Relaxed point defects in Bi2Se3O10 (C2/c)

Each is one defect in a periodic cell, named by the atoms that it adds and removes. Nearby atoms may have rearranged, and its site needn't be the most stable one. Unless it was free, the lattice is the bulk crystal's, which may come from another functional.

Nb in place of one Bi atom (Bi11NbO60Se18, charge -2), loosely relaxed in HSE06:
90
Lattice="-4.8414 3.7838 -7.4423 3.1583 -7.5676 -7.4482 -7.9997 -11.3514 0.0059" pbc="T T T"
O -2.36 -5.097 -14.533
O -4.526 -8.542 -13.177
Se -2.634 -4.078 -13.2
O -8.461 -12.307 -12.92
O -8.256 -15.2 -12.828
O -6.074 -13.654 -12.255
Bi -5.823 -10.135 -12.266
O -6.122 -5.8 -11.993
O -2.591 -5.143 -11.871
Se -9.11 -11.788 -11.443
O -6.529 -8.267 -11.329
O -8.029 -10.51 -11.055
Se -5.408 -14.603 -11.008
Se -5.43 -6.967 -10.993
O -3.854 -2.092 -10.766
O -3.919 -9.509 -10.595
O -8.578 -12.993 -10.351
Bi -0.868 -4.916 -10.365
O -5.428 -11.429 -9.754
O -5.323 -3.95 -9.785
Bi -8.938 -8.522 -9.576
O -6.114 -14.096 -9.546
O -6.03 -6.625 -9.438
Se -4.039 -2.99 -9.401
Se -4.131 -10.519 -9.325
O -2.064 -6.58 -9.337
O -10.027 -10.297 -9.051
O -2.808 -11.432 -9.008
O -2.69 -3.843 -9.034
Bi -7.323 -12.56 -8.559
Bi 0.638 -8.627 -8.516
Bi -7.09 -4.939 -8.503
O 0.299 -5.542 -8.327
O -7.536 -1.728 -8.299
O -7.421 -9.119 -8.165
O -4.336 -2.108 -8.05
O -4.406 -9.727 -7.907
Se -2.809 -6.964 -7.868
O -9.887 -7.471 -7.806
Se -2.75 -14.653 -7.668
O -0.159 -10.636 -7.634
O -0.104 -3.062 -7.609
Se -2.673 0.473 -7.571
O -1.864 -8.355 -7.467
O -1.679 -0.96 -7.512
O -9.648 -4.553 -7.276
Se 0.96 -4.412 -7.299
O -7.502 -6.635 -7.167
Se -7.03 -0.511 -7.217
O -5.126 -5.163 -7.077
Se -6.727 -8.133 -6.937
O -5.454 -13.229 -6.8
O -2.196 -5.878 -6.711
O -2.199 -13.419 -6.627
O -9.909 -9.938 -6.447
Nb -10.562 -6.443 -6.406
Bi -2.475 -2.692 -6.361
Bi -2.598 -10.171 -6.326
O 0.499 -7.793 -6.066
O -6.941 -11.286 -6.007
O -6.986 -3.781 -5.912
O 0.33 -4.819 -5.762
Se -5.579 -4.561 -5.611
O -3.615 -0.983 -5.599
Se -5.679 -12.231 -5.514
O -7.53 -8.583 -5.519
O -3.748 -8.562 -5.38
O -4.345 -11.323 -5.206
O -4.393 -3.571 -5.055
Bi -0.907 -6.448 -4.944
Bi -8.647 -10.315 -4.575
O -1.153 -2.051 -4.642
O -5.736 -5.685 -4.427
O -6.015 -12.986 -4.106
Se -4.332 -0.546 -4.105
O -1.768 -4.473 -3.87
Se -4.338 -8.209 -3.816
O -3.247 0.772 -3.767
O -9.48 -8.482 -3.632
O -3.229 -6.905 -3.481
Se -0.637 -3.219 -3.506
O -6.831 -10.019 -2.982
O -3.775 -1.671 -3.014
O -3.677 -9.376 -2.79
Bi -4.033 -5.012 -2.593
O -0.926 0.261 -2.14
O -1.243 -2.684 -2.027
Se -7.287 -11.001 -1.683
O -5.267 -6.62 -1.725
O -7.32 -9.922 -0.322
